Relaxed structures from a DFT study of Nb on Rh's site at the 1/2⟨110⟩ edge dislocation in Rh (Fm-3m)

They can include metastable forms and reference structures, such as a clean host or a free molecule. Learned potentials proposed many of the starting structures, and made any amorphous part.

The defect in the dipole's cell (NbRh743), relaxed in PBEsol with the first 504 atoms held:
744
Lattice="41.6992 0 0 0.0692 26.1953 2.3156 0 0 9.2623" pbc="T T T"
Rh 36.153 1.019 0.745
Rh 14 1.176 0.719
Rh 38.925 1.153 0.724
Rh 0.006 1.285 0.7
Rh 11.214 1.309 0.691
Rh 2.791 1.379 0.671
Rh 5.601 1.407 0.656
Rh 8.422 1.389 0.664
Rh 22.491 7.32 0.716
Rh 25.157 7.276 0.715
Rh 27.825 7.275 0.715
Rh 30.493 7.317 0.715
Rh 19.832 7.403 0.717
Rh 33.156 7.396 0.716
Rh 17.188 7.516 0.725
Rh 35.806 7.503 0.72
Rh 38.43 7.634 0.739
Rh 27.861 0.737 0.801
Rh 30.628 0.792 0.788
Rh 33.389 0.894 0.767
Rh 14.578 7.658 0.751
Rh 12.017 7.824 0.811
Rh 41.007 7.792 0.788
Rh 1.848 7.905 0.868
Rh 4.384 7.889 0.949
Rh 9.481 7.899 0.9
Rh 6.939 7.875 0.963
Rh 7.033 3.547 1.344
Rh 12.718 3.399 1.441
Rh 1.308 3.503 1.411
Rh 9.903 3.521 1.391
Rh 4.162 3.551 1.354
Rh 23.738 2.932 1.529
Rh 26.478 2.904 1.532
Rh 29.216 2.93 1.529
Rh 20.998 3.008 1.517
Rh 31.953 3.004 1.519
Rh 18.252 3.119 1.499
Rh 34.696 3.109 1.502
Rh 37.447 3.234 1.481
Rh 15.493 3.253 1.474
Rh 40.213 3.371 1.452
Rh 29.138 9.481 1.477
Rh 31.776 9.541 1.483
Rh 34.407 9.638 1.492
Rh 37.022 9.764 1.509
Rh 13.395 9.936 1.548
Rh 39.62 9.91 1.537
Rh 34.248 16.243 1.51
Rh 36.844 16.389 1.54
Rh 0.509 10.043 1.577
Rh 3.093 10.103 1.615
Rh 5.663 10.103 1.632
Rh 8.229 10.099 1.623
Rh 10.809 10.058 1.59
Rh 39.457 16.518 1.558
Rh 0.388 16.619 1.567
Rh 3.026 16.684 1.574
Rh 5.665 16.708 1.577
Rh 8.304 16.691 1.575
Rh 5.607 5.671 1.94
Rh 2.731 5.662 2.002
Rh 8.459 5.662 1.965
Rh 11.401 5.601 2.108
Rh 16.992 5.339 2.244
Rh 35.967 5.327 2.25
Rh 14.24 5.472 2.208
Rh 38.702 5.452 2.223
Rh 41.498 5.583 2.156
Rh 30.432 11.698 2.241
Rh 7.062 25.436 2.25
Rh 22.426 5.138 2.272
Rh 25.132 5.09 2.277
Rh 27.836 5.09 2.277
Rh 30.541 5.136 2.273
Rh 19.714 5.225 2.262
Rh 33.25 5.219 2.264
Rh 33.052 11.78 2.257
Rh 35.662 11.901 2.276
Rh 38.263 12.043 2.299
Rh 12.157 12.201 2.336
Rh 40.862 12.181 2.328
Rh 32.866 18.359 2.256
Rh 35.438 18.519 2.309
Rh 38.056 18.652 2.33
Rh 1.667 18.846 2.336
Rh 40.704 18.763 2.335
Rh 4.334 18.893 2.336
Rh 7.002 18.897 2.336
Rh 9.669 18.858 2.336
Rh 34.92 25 2.33
Rh 37.693 25.135 2.309
Rh 12.598 25.284 2.283
Rh 40.458 25.262 2.287
Rh 1.52 25.368 2.266
Rh 4.286 25.429 2.251
Rh 9.834 25.385 2.261
Rh 1.765 12.274 2.36
Rh 4.365 12.309 2.383
Rh 6.959 12.308 2.386
Rh 9.555 12.281 2.368
Rh 32.139 24.871 2.355
Rh 15.391 1.105 3.046
Rh 37.538 1.086 3.05
Rh 12.607 1.247 3.021
Rh 40.314 1.221 3.028
Rh 1.398 1.339 3
Rh 4.191 1.401 2.976
Rh 7.014 1.404 2.972
Rh 9.82 1.358 2.991
Rh 23.824 7.293 3.031
Rh 26.491 7.27 3.03
Rh 29.16 7.291 3.031
Rh 21.16 7.357 3.032
Rh 31.826 7.352 3.031
Rh 34.484 7.447 3.033
Rh 18.507 7.456 3.035
Rh 15.878 7.583 3.05
Rh 37.122 7.566 3.042
Rh 31.704 13.924 3.019
Rh 34.305 14.039 3.05
Rh 29.246 0.758 3.112
Rh 32.009 0.839 3.093
Rh 34.77 0.955 3.071
Rh 13.291 7.742 3.093
Rh 39.725 7.71 3.074
Rh 0.58 7.864 3.14
Rh 36.904 14.182 3.078
Rh 39.507 14.319 3.099
Rh 0.423 14.427 3.116
Rh 10.9 14.44 3.12
Rh 3.044 14.491 3.131
Rh 5.663 14.512 3.139
Rh 8.281 14.496 3.134
Rh 36.52 20.767 3.131
Rh 39.245 20.887 3.111
Rh 0.26 20.987 3.099
Rh 2.967 21.057 3.092
Rh 5.671 21.086 3.089
Rh 8.376 21.067 3.091
Rh 3.115 7.908 3.229
Rh 10.748 7.88 3.169
Rh 33.753 20.635 3.176
Rh 5.66 7.875 3.282
Rh 8.213 7.888 3.255
Rh 2.727 3.541 3.696
Rh 5.598 3.55 3.658
Rh 8.47 3.543 3.677
Rh 11.318 3.47 3.736
Rh 25.108 2.911 3.847
Rh 27.847 2.91 3.847
Rh 22.369 2.965 3.84
Rh 30.584 2.962 3.841
Rh 19.627 3.06 3.824
Rh 33.324 3.054 3.827
Rh 16.875 3.184 3.803
Rh 36.07 3.17 3.808
Rh 14.108 3.325 3.774
Rh 38.828 3.302 3.783
Rh 41.604 3.441 3.75
Rh 27.818 9.467 3.79
Rh 30.457 9.506 3.795
Rh 33.093 9.586 3.803
Rh 35.717 9.698 3.815
Rh 38.323 9.835 3.837
Rh 14.689 9.859 3.846
Rh 32.954 16.171 3.806
Rh 35.545 16.317 3.842
Rh 1.567 23.199 3.843
Rh 9.782 23.215 3.841
Rh 4.304 23.256 3.836
Rh 7.043 23.263 3.835
Rh 12.102 10.006 3.884
Rh 40.914 9.983 3.872
Rh 1.802 10.084 3.913
Rh 4.38 10.106 3.942
Rh 6.945 10.101 3.946
Rh 9.517 10.087 3.924
Rh 38.149 16.457 3.866
Rh 40.77 16.573 3.879
Rh 1.706 16.656 3.886
Rh 4.346 16.701 3.892
Rh 6.985 16.704 3.892
Rh 9.623 16.667 3.887
Rh 32.239 22.713 3.938
Rh 35.018 22.852 3.903
Rh 37.778 22.985 3.877
Rh 40.526 23.104 3.858
Rh 9.921 5.642 4.338
Rh 4.181 5.672 4.271
Rh 7.027 5.668 4.258
Rh 1.252 5.631 4.398
Rh 15.623 5.404 4.545
Rh 12.839 5.542 4.488
Rh 40.089 5.519 4.515
Rh 23.779 5.109 4.591
Rh 26.484 5.084 4.593
Rh 29.188 5.107 4.591
Rh 21.071 5.178 4.583
Rh 31.895 5.173 4.585
Rh 18.355 5.279 4.57
Rh 34.607 5.27 4.573
Rh 37.33 5.388 4.554
Rh 31.743 11.733 4.564
Rh 34.359 11.836 4.581
Rh 36.964 11.971 4.602
Rh 39.562 12.115 4.629
Rh 34.145 18.441 4.602
Rh 36.742 18.589 4.638
Rh 39.378 18.711 4.65
Rh 36.308 25.068 4.635
Rh 39.076 25.2 4.614
Rh 0.14 25.319 4.592
Rh 11.216 25.34 4.587
Rh 2.901 25.405 4.573
Rh 5.673 25.44 4.565
Rh 8.449 25.417 4.569
Rh 0.464 12.235 4.659
Rh 10.856 12.248 4.668
Rh 3.066 12.298 4.689
Rh 5.662 12.311 4.703
Rh 8.256 12.3 4.695
Rh 0.334 18.808 4.651
Rh 3 18.874 4.652
Rh 5.669 18.9 4.652
Rh 8.336 18.883 4.652
Rh 30.748 24.82 4.686
Rh 33.53 24.933 4.658
Rh 0.006 1.285 5.331
Rh 11.214 1.309 5.322
Rh 2.791 1.379 5.302
Rh 5.601 1.407 5.287
Rh 8.422 1.389 5.295
Rh 22.491 7.32 5.347
Rh 25.157 7.276 5.346
Rh 27.825 7.275 5.346
Rh 30.493 7.317 5.347
Rh 19.832 7.403 5.348
Rh 33.156 7.396 5.347
Rh 27.861 0.737 5.432
Rh 30.628 0.792 5.419
Rh 33.389 0.894 5.398
Rh 36.153 1.019 5.376
Rh 14 1.176 5.35
Rh 38.925 1.153 5.355
Rh 17.188 7.516 5.356
Rh 35.806 7.503 5.351
Rh 38.43 7.634 5.37
Rh 14.578 7.658 5.382
Rh 12.017 7.824 5.443
Rh 41.007 7.792 5.419
Rh 33.005 13.975 5.351
Rh 35.604 14.11 5.38
Rh 38.204 14.253 5.405
Rh 40.813 14.378 5.423
Rh 1.733 14.465 5.44
Rh 9.59 14.474 5.443
Rh 37.885 20.829 5.435
Rh 40.603 20.94 5.42
Rh 1.614 21.026 5.41
Rh 9.729 21.04 5.409
Rh 4.32 21.077 5.406
Rh 7.023 21.083 5.405
Rh 1.848 7.905 5.5
Rh 9.481 7.899 5.531
Rh 4.354 14.506 5.452
Rh 6.972 14.509 5.454
Rh 32.336 20.574 5.542
Rh 35.145 20.702 5.464
Rh 4.384 7.889 5.58
Rh 6.939 7.875 5.594
Rh 1.308 3.503 6.042
Rh 7.033 3.547 5.975
Rh 9.903 3.521 6.022
Rh 4.162 3.551 5.985
Rh 20.998 3.008 6.148
Rh 18.252 3.119 6.13
Rh 34.696 3.109 6.133
Rh 37.447 3.234 6.112
Rh 15.493 3.252 6.105
Rh 12.718 3.399 6.072
Rh 40.213 3.371 6.083
Rh 29.138 9.481 6.108
Rh 31.776 9.541 6.114
Rh 34.407 9.638 6.123
Rh 37.022 9.764 6.14
Rh 34.248 16.243 6.141
Rh 5.673 23.266 6.15
Rh 23.738 2.932 6.16
Rh 26.478 2.904 6.163
Rh 29.216 2.93 6.161
Rh 31.953 3.004 6.15
Rh 13.395 9.936 6.179
Rh 39.62 9.91 6.169
Rh 0.509 10.043 6.208
Rh 3.093 10.103 6.246
Rh 10.809 10.058 6.221
Rh 36.844 16.389 6.171
Rh 39.457 16.518 6.189
Rh 0.388 16.619 6.198
Rh 3.026 16.684 6.205
Rh 5.665 16.708 6.208
Rh 8.304 16.691 6.206
Rh 33.633 22.782 6.235
Rh 36.4 22.92 6.205
Rh 39.153 23.047 6.183
Rh 0.198 23.155 6.166
Rh 2.935 23.233 6.154
Rh 8.413 23.245 6.153
Rh 11.152 23.174 6.163
Rh 5.663 10.103 6.263
Rh 8.229 10.099 6.254
Rh 2.731 5.662 6.633
Rh 5.607 5.671 6.571
Rh 8.459 5.662 6.597
Rh 11.401 5.601 6.739
Rh 14.24 5.472 6.839
Rh 41.498 5.583 6.787
Rh 22.426 5.138 6.903
Rh 25.132 5.09 6.908
Rh 27.836 5.09 6.908
Rh 30.541 5.136 6.904
Rh 19.714 5.225 6.893
Rh 33.25 5.219 6.895
Rh 16.992 5.339 6.875
Rh 35.967 5.327 6.881
Rh 38.702 5.452 6.854
Rh 30.432 11.698 6.872
Rh 33.052 11.78 6.888
Rh 35.662 11.901 6.907
Rh 38.263 12.043 6.93
Rh 32.866 18.359 6.887
Rh 35.438 18.519 6.94
Rh 37.693 25.135 6.94
Rh 12.598 25.284 6.914
Rh 40.458 25.262 6.919
Rh 1.52 25.368 6.897
Rh 4.286 25.429 6.883
Rh 7.062 25.436 6.881
Rh 9.834 25.385 6.892
Rh 12.157 12.201 6.967
Rh 40.862 12.181 6.959
Rh 1.765 12.274 6.991
Rh 4.365 12.309 7.014
Rh 6.959 12.308 7.017
Rh 9.555 12.281 6.999
Rh 38.056 18.652 6.961
Rh 1.667 18.846 6.967
Rh 40.704 18.763 6.967
Rh 4.334 18.893 6.967
Rh 7.002 18.897 6.967
Rh 9.669 18.858 6.967
Rh 32.139 24.871 6.986
Rh 34.92 25 6.961
Rh 1.398 1.339 7.631
Rh 4.191 1.401 7.607
Rh 7.014 1.404 7.603
Rh 9.82 1.358 7.622
Rh 31.704 13.924 7.65
Rh 29.246 0.758 7.742
Rh 32.009 0.839 7.724
Rh 34.77 0.955 7.702
Rh 15.391 1.105 7.677
Rh 37.538 1.086 7.681
Rh 12.607 1.247 7.652
Rh 40.314 1.221 7.659
Rh 23.824 7.293 7.662
Rh 26.491 7.27 7.661
Rh 29.16 7.291 7.662
Rh 21.16 7.357 7.663
Rh 31.826 7.352 7.662
Rh 34.484 7.447 7.663
Rh 18.507 7.456 7.666
Rh 15.878 7.583 7.681
Rh 37.122 7.566 7.673
Rh 13.291 7.742 7.723
Rh 39.725 7.71 7.705
Rh 34.305 14.039 7.682
Rh 36.904 14.182 7.709
Rh 39.507 14.319 7.73
Rh 0.423 14.427 7.747
Rh 39.245 20.887 7.742
Rh 0.26 20.987 7.73
Rh 2.967 21.057 7.723
Rh 5.671 21.086 7.721
Rh 8.376 21.067 7.722
Rh 0.58 7.864 7.771
Rh 10.748 7.88 7.8
Rh 10.9 14.44 7.751
Rh 3.044 14.491 7.762
Rh 5.663 14.512 7.77
Rh 8.281 14.496 7.765
Rh 33.753 20.635 7.808
Rh 36.52 20.767 7.763
Rh 3.115 7.909 7.86
Rh 5.66 7.875 7.913
Rh 8.213 7.888 7.885
Rh 2.727 3.541 8.327
Rh 5.598 3.55 8.288
Rh 8.47 3.543 8.308
Rh 16.874 3.183 8.434
Rh 36.07 3.17 8.439
Rh 14.108 3.325 8.405
Rh 38.828 3.302 8.414
Rh 41.604 3.441 8.381
Rh 11.318 3.469 8.366
Rh 27.818 9.467 8.421
Rh 30.457 9.506 8.426
Rh 33.093 9.586 8.434
Rh 35.717 9.698 8.446
Rh 32.954 16.171 8.437
Rh 25.108 2.911 8.478
Rh 27.847 2.91 8.478
Rh 22.369 2.965 8.471
Rh 30.584 2.962 8.472
Rh 19.627 3.06 8.455
Rh 33.324 3.054 8.457
Rh 38.323 9.835 8.468
Rh 14.689 9.859 8.477
Rh 12.102 10.006 8.515
Rh 40.914 9.983 8.503
Rh 1.802 10.084 8.544
Rh 35.545 16.317 8.473
Rh 38.149 16.457 8.497
Rh 40.77 16.573 8.51
Rh 1.706 16.656 8.517
Rh 4.346 16.701 8.523
Rh 6.985 16.704 8.523
Rh 9.623 16.667 8.518
Rh 35.018 22.852 8.534
Rh 37.778 22.985 8.508
Rh 40.526 23.104 8.489
Rh 1.567 23.199 8.474
Rh 9.782 23.215 8.472
Rh 4.304 23.256 8.467
Rh 7.043 23.263 8.466
Rh 4.38 10.106 8.573
Rh 6.945 10.101 8.577
Rh 9.517 10.087 8.555
Rh 32.239 22.713 8.569
Rh 4.181 5.672 8.902
Rh 7.027 5.668 8.889
Rh 1.251 5.631 9.029
Rh 9.921 5.642 8.969
Rh 12.839 5.542 9.119
Rh 40.089 5.519 9.145
Rh 23.779 5.109 9.221
Rh 26.484 5.084 9.224
Rh 29.188 5.107 9.222
Rh 21.071 5.178 9.214
Rh 31.895 5.173 9.216
Rh 18.355 5.279 9.201
Rh 34.607 5.27 9.204
Rh 15.623 5.404 9.176
Rh 37.33 5.388 9.185
Rh 31.743 11.733 9.195
Rh 34.359 11.836 9.212
Rh 36.964 11.971 9.233
Rh 34.145 18.441 9.233
Rh 39.076 25.2 9.245
Rh 0.14 25.319 9.223
Rh 11.216 25.34 9.218
Rh 2.901 25.405 9.204
Rh 5.673 25.44 9.196
Rh 8.449 25.417 9.2
Rh 39.562 12.115 9.259
Rh 0.464 12.235 9.29
Rh 10.856 12.248 9.299
Rh 3.066 12.298 9.32
Rh 5.662 12.311 9.334
Rh 8.256 12.3 9.326
Rh 36.742 18.589 9.269
Rh 39.378 18.711 9.28
Rh 0.334 18.808 9.282
Rh 3 18.874 9.282
Rh 5.669 18.9 9.283
Rh 8.336 18.883 9.282
Rh 30.748 24.82 9.317
Rh 33.53 24.933 9.288
Rh 36.308 25.068 9.266
Rh 33.005 13.975 9.982
Rh 35.604 14.11 10.011
Rh 38.204 14.253 10.035
Rh 1.614 21.026 10.041
Rh 9.729 21.04 10.04
Rh 4.32 21.078 10.036
Rh 7.023 21.083 10.036
Rh 40.813 14.378 10.054
Rh 1.733 14.465 10.071
Rh 4.354 14.506 10.083
Rh 6.972 14.509 10.085
Rh 9.59 14.474 10.074
Rh 35.145 20.702 10.095
Rh 37.885 20.829 10.066
Rh 40.603 20.94 10.051
Rh 32.336 20.574 10.173
Rh 36.4 22.92 10.836
Rh 39.153 23.047 10.813
Rh 0.198 23.155 10.796
Rh 2.935 23.233 10.785
Rh 8.413 23.245 10.784
Rh 11.152 23.174 10.794
Rh 5.673 23.266 10.781
Rh 33.633 22.782 10.866
Rh 16.781 1.032 0.743
Rh 25.088 0.742 0.802
Rh 22.315 0.796 0.79
Rh 19.549 0.902 0.767
Rh 23.937 16.078 1.425
Rh 29.079 16.065 1.431
Rh 21.224 9.547 1.484
Rh 23.86 9.483 1.477
Rh 26.499 9.463 1.474
Rh 18.597 9.647 1.495
Rh 15.987 9.781 1.515
Rh 21.357 16.139 1.456
Rh 31.661 16.115 1.469
Rh 18.773 16.249 1.507
Rh 16.177 16.405 1.535
Rh 13.565 16.534 1.557
Rh 10.939 16.633 1.567
Rh 25.238 18.301 2.087
Rh 27.794 18.285 2.095
Rh 22.576 11.703 2.24
Rh 25.194 11.665 2.228
Rh 27.812 11.662 2.229
Rh 22.696 18.265 2.161
Rh 30.331 18.261 2.17
Rh 19.957 11.785 2.257
Rh 17.35 11.913 2.278
Rh 14.753 12.063 2.304
Rh 20.139 18.362 2.26
Rh 17.58 18.529 2.306
Rh 14.966 18.669 2.331
Rh 12.325 18.78 2.335
Rh 18.145 25.013 2.332
Rh 15.367 25.154 2.307
Rh 23.731 24.796 2.386
Rh 26.546 24.768 2.398
Rh 29.355 24.785 2.383
Rh 20.935 24.877 2.358
Rh 21.31 13.915 3.028
Rh 23.91 13.878 2.987
Rh 26.506 13.861 2.976
Rh 29.102 13.869 2.989
Rh 18.712 14.048 3.048
Rh 26.475 0.733 3.118
Rh 20.932 0.845 3.093
Rh 23.7 0.764 3.112
Rh 18.166 0.964 3.071
Rh 16.114 14.197 3.077
Rh 13.513 14.337 3.1
Rh 16.529 20.783 3.14
Rh 13.797 20.906 3.113
Rh 11.083 21.005 3.098
Rh 19.305 20.646 3.198
Rh 22.221 20.539 3.329
Rh 30.872 20.53 3.306
Rh 25.12 20.509 3.417
Rh 27.958 20.499 3.415
Rh 25.226 16.072 3.732
Rh 27.793 16.065 3.735
Rh 22.541 9.509 3.795
Rh 25.179 9.468 3.789
Rh 19.909 9.591 3.804
Rh 17.29 9.711 3.819
Rh 22.65 16.089 3.761
Rh 30.369 16.08 3.764
Rh 20.065 16.178 3.803
Rh 17.475 16.327 3.838
Rh 14.873 16.472 3.864
Rh 12.254 16.589 3.878
Rh 20.824 22.717 3.94
Rh 18.035 22.865 3.911
Rh 15.274 23.003 3.879
Rh 12.523 23.125 3.856
Rh 23.676 22.64 3.998
Rh 26.543 22.625 4.027
Rh 29.41 22.626 3.994
Rh 23.977 18.287 4.428
Rh 26.519 18.298 4.394
Rh 29.065 18.266 4.441
Rh 23.886 11.678 4.548
Rh 26.503 11.659 4.542
Rh 29.122 11.675 4.549
Rh 21.42 18.301 4.516
Rh 31.598 18.293 4.531
Rh 21.266 11.738 4.564
Rh 18.652 11.844 4.582
Rh 16.05 11.986 4.604
Rh 13.455 12.137 4.635
Rh 18.852 18.446 4.597
Rh 16.275 18.602 4.637
Rh 13.649 18.728 4.648
Rh 16.754 25.084 4.637
Rh 13.981 25.222 4.611
Rh 10.998 18.823 4.651
Rh 22.327 24.827 4.688
Rh 25.133 24.775 4.71
Rh 27.954 24.769 4.708
Rh 19.54 24.939 4.661
Rh 22.611 13.895 5.321
Rh 25.21 13.866 5.294
Rh 27.803 13.861 5.296
Rh 30.403 13.889 5.318
Rh 25.087 0.742 5.432
Rh 22.315 0.798 5.42
Rh 19.55 0.901 5.398
Rh 16.78 1.033 5.374
Rh 20.008 13.982 5.353
Rh 17.41 14.119 5.377
Rh 14.814 14.27 5.405
Rh 12.207 14.394 5.426
Rh 15.16 20.847 5.44
Rh 12.44 20.959 5.42
Rh 17.912 20.715 5.48
Rh 20.755 20.581 5.572
Rh 23.679 20.519 5.699
Rh 26.533 20.502 5.742
Rh 29.398 20.505 5.695
Rh 26.509 16.07 6.048
Rh 21.224 9.548 6.114
Rh 23.86 9.482 6.107
Rh 26.498 9.465 6.105
Rh 18.596 9.646 6.126
Rh 15.988 9.784 6.147
Rh 21.36 16.124 6.094
Rh 23.942 16.072 6.06
Rh 29.079 16.066 6.061
Rh 31.662 16.115 6.1
Rh 18.767 16.241 6.138
Rh 16.177 16.402 6.17
Rh 13.565 16.534 6.187
Rh 10.939 16.633 6.198
Rh 19.436 22.783 6.244
Rh 16.655 22.934 6.209
Rh 13.898 23.067 6.183
Rh 25.106 22.63 6.334
Rh 27.976 22.621 6.333
Rh 22.239 22.684 6.272
Rh 30.834 22.655 6.278
Rh 25.235 18.294 6.717
Rh 27.794 18.287 6.723
Rh 22.695 18.276 6.77
Rh 30.331 18.262 6.801
Rh 22.575 11.7 6.872
Rh 25.194 11.665 6.86
Rh 27.813 11.662 6.86
Rh 19.959 11.783 6.889
Rh 17.349 11.912 6.909
Rh 14.752 12.062 6.935
Rh 20.152 18.342 6.865
Rh 17.585 18.528 6.936
Rh 15.368 25.153 6.939
Rh 14.968 18.668 6.957
Rh 12.326 18.78 6.965
Rh 23.727 24.795 7.017
Rh 26.543 24.767 7.027
Rh 29.355 24.785 7.015
Rh 20.933 24.879 6.991
Rh 18.148 25.009 6.962
Rh 23.919 13.858 7.616
Rh 26.509 13.859 7.608
Rh 29.103 13.868 7.62
Rh 20.933 0.844 7.726
Rh 23.7 0.764 7.744
Rh 18.166 0.966 7.701
Rh 21.31 13.938 7.65
Rh 18.7 14.019 7.673
Rh 16.111 14.196 7.708
Rh 13.512 14.336 7.731
Rh 13.799 20.906 7.744
Rh 11.084 21.004 7.729
Rh 26.477 0.735 7.75
Rh 19.323 20.636 7.828
Rh 16.532 20.78 7.772
Rh 30.876 20.53 7.936
Rh 27.956 20.501 8.045
Rh 22.277 20.565 7.952
Rh 25.115 20.507 8.052
Rh 22.541 9.511 8.427
Rh 25.179 9.468 8.421
Rh 19.909 9.593 8.436
Rh 22.645 16.103 8.388
Rh 25.226 16.068 8.362
Rh 27.794 16.063 8.365
Rh 30.369 16.08 8.395
Rh 20.064 16.174 8.433
Rh 17.289 9.71 8.451
Rh 17.473 16.323 8.468
Rh 14.871 16.47 8.494
Rh 12.253 16.588 8.509
Rh 18.045 22.858 8.538
Rh 15.275 23.002 8.51
Rh 12.524 23.124 8.488
Rh 29.412 22.625 8.624
Rh 20.835 22.717 8.579
Rh 23.693 22.654 8.642
Rh 26.54 22.627 8.655
Rh 26.53 18.299 9.026
Rh 23.963 18.275 9.063
Rh 29.061 18.266 9.072
Nb 21.409 18.386 9.145
Rh 21.266 11.747 9.196
Rh 23.885 11.678 9.181
Rh 26.503 11.658 9.174
Rh 29.122 11.675 9.181
Rh 18.653 11.842 9.216
Rh 16.05 11.987 9.237
Rh 31.595 18.293 9.162
Rh 18.866 18.427 9.238
Rh 13.982 25.221 9.241
Rh 13.455 12.137 9.266
Rh 16.26 18.603 9.267
Rh 13.652 18.728 9.28
Rh 11.002 18.824 9.282
Rh 22.33 24.829 9.32
Rh 25.139 24.781 9.343
Rh 27.954 24.768 9.339
Rh 19.542 24.942 9.289
Rh 16.757 25.082 9.264
Rh 22.611 13.901 9.948
Rh 25.208 13.867 9.925
Rh 27.803 13.861 9.927
Rh 30.403 13.889 9.949
Rh 20.011 13.987 9.98
Rh 17.415 14.122 10.008
Rh 14.815 14.27 10.036
Rh 12.207 14.394 10.057
Rh 17.911 20.714 10.107
Rh 15.161 20.849 10.072
Rh 12.44 20.959 10.051
Rh 20.766 20.614 10.239
Rh 23.677 20.52 10.339
Rh 29.401 20.505 10.324
Rh 26.539 20.502 10.37
Rh 26.509 16.072 10.675
Rh 16.652 22.935 10.839
Rh 13.897 23.067 10.814
Rh 22.259 22.677 10.921
Rh 30.834 22.656 10.91
Rh 19.404 22.812 10.875
Rh 25.116 22.632 10.97
Rh 27.976 22.621 10.963
